Relaxed surfaces of GeCu7Pt5Co15 (P-3m1)

Miller indices refer to the conventional cell with roughly a = 5.2 Å, c = 29.1 Å. A slab's termination, or an adsorbate's site, needn't be the most stable one. Unless it was free, the lattice is the bulk crystal's, which may come from another functional.

A (0001) slab (30 Co, 14 Cu, 2 Ge and 10 Pt atoms, net moment 60 μB), relaxed in r2SCAN:
56
Lattice="5.1769 0 0 -2.5884 4.4833 0 0 0 41.0976" pbc="T T F"
Ge 0 2.989 6.997
Cu 1.294 0.747 7.163
Cu 3.882 0.747 7.163
Cu 2.588 2.989 7.163
Cu 0 0 9.204
Cu -1.261 2.261 9.184
Cu 1.261 2.261 9.184
Cu 0 4.445 9.184
Pt 2.588 1.494 11.246
Co 0 1.421 11.323
Co -1.358 3.773 11.323
Co 1.358 3.773 11.323
Co 1.227 0.708 13.323
Co 3.95 0.708 13.323
Co 2.588 3.067 13.323
Pt 0 2.989 13.361
Co 0 1.402 15.404
Pt 2.588 1.494 15.388
Co -1.374 3.782 15.404
Co 1.374 3.782 15.404
Co 1.223 0.706 17.463
Co 3.954 0.706 17.463
Pt 0 2.989 17.453
Co 2.588 3.071 17.463
Co 0 1.408 19.515
Pt 2.588 1.494 19.524
Co -1.369 3.779 19.515
Co 1.369 3.779 19.515
Co 1.22 0.704 21.583
Co 3.957 0.704 21.583
Pt 0 2.989 21.573
Co 2.588 3.075 21.583
Co 0 1.412 23.635
Pt 2.588 1.494 23.644
Co -1.365 3.777 23.635
Co 1.365 3.777 23.635
Co 1.214 0.701 25.693
Co 3.962 0.701 25.693
Pt 0 2.989 25.71
Co 2.588 3.081 25.693
Pt 2.588 1.494 27.736
Co 0 1.416 27.775
Co -1.362 3.775 27.775
Co 1.362 3.775 27.775
Co 1.231 0.711 29.774
Co 3.946 0.711 29.774
Co 2.588 3.062 29.774
Pt 0 2.989 29.852
Cu 0 0 31.894
Cu 2.588 0.038 31.913
Cu 1.327 2.223 31.913
Cu 3.85 2.223 31.913
Cu 0 1.495 33.934
Cu -1.294 3.736 33.934
Cu 1.294 3.736 33.934
Ge 2.588 1.494 34.101

A (0001) slab with C added as an adsorbate (1 C, 30 Co, 14 Cu, 2 Ge and 10 Pt atoms, net moment 59.4 μB), relaxed in r2SCAN with the first 48 atoms held:
57
Lattice="5.1769 0 0 -2.5884 4.4833 0 0 0 41.0976" pbc="T T F"
Ge 0 2.989 5.747
Cu 1.294 0.747 5.913
Cu 3.882 0.747 5.913
Cu 2.588 2.989 5.913
Cu -1.261 2.261 7.934
Cu 1.261 2.261 7.934
Cu 0 4.445 7.934
Cu 0 0 7.954
Pt 2.588 1.494 9.996
Co 0 1.421 10.073
Co -1.358 3.773 10.073
Co 1.358 3.773 10.073
Co 1.227 0.708 12.073
Co 3.95 0.708 12.073
Pt 0 2.989 12.111
Co 2.588 3.067 12.073
Pt 2.588 1.494 14.138
Co 0 1.402 14.154
Co -1.374 3.782 14.154
Co 1.374 3.782 14.154
Co 1.223 0.706 16.213
Co 3.954 0.706 16.213
Pt 0 2.989 16.203
Co 2.588 3.071 16.213
Co 0 1.408 18.265
Pt 2.588 1.494 18.274
Co -1.369 3.779 18.265
Co 1.369 3.779 18.265
Co 1.22 0.704 20.333
Co 3.957 0.704 20.333
Pt 0 2.989 20.323
Co 2.588 3.075 20.333
Co 0 1.412 22.385
Pt 2.588 1.494 22.394
Co -1.365 3.777 22.385
Co 1.365 3.777 22.385
Co 1.214 0.701 24.443
Co 3.962 0.701 24.443
Co 2.588 3.081 24.443
Pt 0 2.989 24.46
Co 0 1.416 26.525
Pt 2.588 1.494 26.486
Co -1.362 3.775 26.525
Co 1.362 3.775 26.525
Co 1.231 0.711 28.524
Co 3.946 0.711 28.524
Co 2.588 3.062 28.524
Pt 0 2.989 28.602
Cu 3.862 2.23 30.636
Cu 2.578 4.477 30.65
Cu 2.575 0.034 30.669
Cu 1.317 2.213 30.669
Cu 1.236 3.702 32.631
Ge 2.751 1.588 32.749
Cu -0.06 1.494 32.763
Cu -1.325 3.684 32.763
C 1.368 0.79 33.728

A (0001) slab with C added as an adsorbate (1 C, 30 Co, 14 Cu, 2 Ge and 10 Pt atoms, net moment 59.6 μB), relaxed in r2SCAN with the first 48 atoms held:
57
Lattice="5.1769 0 0 -2.5884 4.4833 0 0 0 41.0976" pbc="T T F"
Ge 0 2.989 5.747
Cu 1.294 0.747 5.913
Cu 3.882 0.747 5.913
Cu 2.588 2.989 5.913
Cu -1.261 2.261 7.934
Cu 1.261 2.261 7.934
Cu 0 4.445 7.934
Cu 0 0 7.954
Pt 2.588 1.494 9.996
Co 0 1.421 10.073
Co -1.358 3.773 10.073
Co 1.358 3.773 10.073
Co 1.227 0.708 12.073
Co 3.95 0.708 12.073
Pt 0 2.989 12.111
Co 2.588 3.067 12.073
Pt 2.588 1.494 14.138
Co 0 1.402 14.154
Co -1.374 3.782 14.154
Co 1.374 3.782 14.154
Co 1.223 0.706 16.213
Co 3.954 0.706 16.213
Pt 0 2.989 16.203
Co 2.588 3.071 16.213
Co 0 1.408 18.265
Pt 2.588 1.494 18.274
Co -1.369 3.779 18.265
Co 1.369 3.779 18.265
Co 1.22 0.704 20.333
Co 3.957 0.704 20.333
Pt 0 2.989 20.323
Co 2.588 3.075 20.333
Co 0 1.412 22.385
Pt 2.588 1.494 22.394
Co -1.365 3.777 22.385
Co 1.365 3.777 22.385
Co 1.214 0.701 24.443
Co 3.962 0.701 24.443
Co 2.588 3.081 24.443
Pt 0 2.989 24.46
Co 0 1.416 26.525
Pt 2.588 1.494 26.486
Co -1.362 3.775 26.525
Co 1.362 3.775 26.525
Co 1.231 0.711 28.524
Co 3.946 0.711 28.524
Co 2.588 3.062 28.524
Pt 0 2.989 28.602
Cu 0.04 0.023 30.617
Cu 2.617 0.031 30.651
Cu 3.868 2.233 30.709
Cu 1.335 2.251 30.651
Cu 1.393 3.793 32.63
Ge 2.41 1.391 32.759
Cu 0.072 1.517 32.813
Cu -1.239 3.787 32.813
C 3.777 2.181 33.738

A (0001) slab with CH3 added as an adsorbate (1 C, 30 Co, 14 Cu, 2 Ge, 3 H and 10 Pt atoms, net moment 59.5 μB), relaxed in r2SCAN with the first 48 atoms held:
60
Lattice="5.1769 0 0 -2.5884 4.4833 0 0 0 41.0976" pbc="T T F"
Ge 0 2.989 5.747
Cu 1.294 0.747 5.913
Cu 3.882 0.747 5.913
Cu 2.588 2.989 5.913
Cu -1.261 2.261 7.934
Cu 1.261 2.261 7.934
Cu 0 4.445 7.934
Cu 0 0 7.954
Pt 2.588 1.494 9.996
Co 0 1.421 10.073
Co -1.358 3.773 10.073
Co 1.358 3.773 10.073
Co 1.227 0.708 12.073
Co 3.95 0.708 12.073
Pt 0 2.989 12.111
Co 2.588 3.067 12.073
Pt 2.588 1.494 14.138
Co 0 1.402 14.154
Co -1.374 3.782 14.154
Co 1.374 3.782 14.154
Co 1.223 0.706 16.213
Co 3.954 0.706 16.213
Pt 0 2.989 16.203
Co 2.588 3.071 16.213
Co 0 1.408 18.265
Pt 2.588 1.494 18.274
Co -1.369 3.779 18.265
Co 1.369 3.779 18.265
Co 1.22 0.704 20.333
Co 3.957 0.704 20.333
Pt 0 2.989 20.323
Co 2.588 3.075 20.333
Co 0 1.412 22.385
Pt 2.588 1.494 22.394
Co -1.365 3.777 22.385
Co 1.365 3.777 22.385
Co 1.214 0.701 24.443
Co 3.962 0.701 24.443
Co 2.588 3.081 24.443
Pt 0 2.989 24.46
Co 0 1.416 26.525
Pt 2.588 1.494 26.486
Co -1.362 3.775 26.525
Co 1.362 3.775 26.525
Co 1.231 0.711 28.524
Co 3.946 0.711 28.524
Co 2.588 3.062 28.524
Pt 0 2.989 28.602
Cu 0 0 30.624
Cu 2.589 0.012 30.684
Cu 1.304 2.235 30.684
Cu 3.872 2.236 30.684
Ge 2.588 1.494 32.676
Cu 0 1.467 32.759
Cu -1.318 3.75 32.759
Cu 1.318 3.75 32.759
C 0 0 34.44
H 0.003 1.014 34.862
H -1.711 3.973 34.862
H 1.708 3.979 34.862

A (0001) slab with CH3 added as an adsorbate (1 C, 30 Co, 14 Cu, 2 Ge, 3 H and 10 Pt atoms, net moment 59.1 μB), relaxed in r2SCAN with the first 48 atoms held:
60
Lattice="5.1769 0 0 -2.5884 4.4833 0 0 0 41.0976" pbc="T T F"
Ge 0 2.989 5.747
Cu 1.294 0.747 5.913
Cu 3.882 0.747 5.913
Cu 2.588 2.989 5.913
Cu -1.261 2.261 7.934
Cu 1.261 2.261 7.934
Cu 0 4.445 7.934
Cu 0 0 7.954
Pt 2.588 1.494 9.996
Co 0 1.421 10.073
Co -1.358 3.773 10.073
Co 1.358 3.773 10.073
Co 1.227 0.708 12.073
Co 3.95 0.708 12.073
Pt 0 2.989 12.111
Co 2.588 3.067 12.073
Pt 2.588 1.494 14.138
Co 0 1.402 14.154
Co -1.374 3.782 14.154
Co 1.374 3.782 14.154
Co 1.223 0.706 16.213
Co 3.954 0.706 16.213
Pt 0 2.989 16.203
Co 2.588 3.071 16.213
Co 0 1.408 18.265
Pt 2.588 1.494 18.274
Co -1.369 3.779 18.265
Co 1.369 3.779 18.265
Co 1.22 0.704 20.333
Co 3.957 0.704 20.333
Pt 0 2.989 20.323
Co 2.588 3.075 20.333
Co 0 1.412 22.385
Pt 2.588 1.494 22.394
Co -1.365 3.777 22.385
Co 1.365 3.777 22.385
Co 1.214 0.701 24.443
Co 3.962 0.701 24.443
Co 2.588 3.081 24.443
Pt 0 2.989 24.46
Co 0 1.416 26.525
Pt 2.588 1.494 26.486
Co -1.362 3.775 26.525
Co 1.362 3.775 26.525
Co 1.231 0.711 28.524
Co 3.946 0.711 28.524
Co 2.588 3.062 28.524
Pt 0 2.989 28.602
Cu 2.585 0.026 30.642
Cu 1.311 2.234 30.643
Cu 3.859 2.234 30.643
Cu 5.173 0.003 30.754
Ge 2.584 1.5 32.653
Cu -0.005 1.525 32.799
Cu -1.276 3.729 32.8
Cu 1.267 3.728 32.8
C -0.005 2.997 34.494
H -0.005 1.982 34.915
H -0.883 3.504 34.916
H 0.874 3.503 34.916

A (0001) slab with CH3 added as an adsorbate (1 C, 30 Co, 14 Cu, 2 Ge, 3 H and 10 Pt atoms, net moment 59.6 μB), relaxed in r2SCAN with the first 48 atoms held:
60
Lattice="5.1769 0 0 -2.5884 4.4833 0 0 0 41.0976" pbc="T T F"
Ge 0 2.989 5.747
Cu 1.294 0.747 5.913
Cu 3.882 0.747 5.913
Cu 2.588 2.989 5.913
Cu -1.261 2.261 7.934
Cu 1.261 2.261 7.934
Cu 0 4.445 7.934
Cu 0 0 7.954
Pt 2.588 1.494 9.996
Co 0 1.421 10.073
Co -1.358 3.773 10.073
Co 1.358 3.773 10.073
Co 1.227 0.708 12.073
Co 3.95 0.708 12.073
Pt 0 2.989 12.111
Co 2.588 3.067 12.073
Pt 2.588 1.494 14.138
Co 0 1.402 14.154
Co -1.374 3.782 14.154
Co 1.374 3.782 14.154
Co 1.223 0.706 16.213
Co 3.954 0.706 16.213
Pt 0 2.989 16.203
Co 2.588 3.071 16.213
Co 0 1.408 18.265
Pt 2.588 1.494 18.274
Co -1.369 3.779 18.265
Co 1.369 3.779 18.265
Co 1.22 0.704 20.333
Co 3.957 0.704 20.333
Pt 0 2.989 20.323
Co 2.588 3.075 20.333
Co 0 1.412 22.385
Pt 2.588 1.494 22.394
Co -1.365 3.777 22.385
Co 1.365 3.777 22.385
Co 1.214 0.701 24.443
Co 3.962 0.701 24.443
Co 2.588 3.081 24.443
Pt 0 2.989 24.46
Co 0 1.416 26.525
Pt 2.588 1.494 26.486
Co -1.362 3.775 26.525
Co 1.362 3.775 26.525
Co 1.231 0.711 28.524
Co 3.946 0.711 28.524
Co 2.588 3.062 28.524
Pt 0 2.989 28.602
Cu 0 0 30.615
Cu 2.588 0.044 30.661
Cu 1.332 2.22 30.661
Cu 3.844 2.22 30.661
Cu 0 1.491 32.631
Cu -1.297 3.738 32.631
Cu 1.297 3.738 32.631
Ge 2.588 1.494 33.05
C 2.588 1.494 35.081
H 2.588 0.465 35.435
H 1.697 2.009 35.435
H 3.48 2.009 35.435
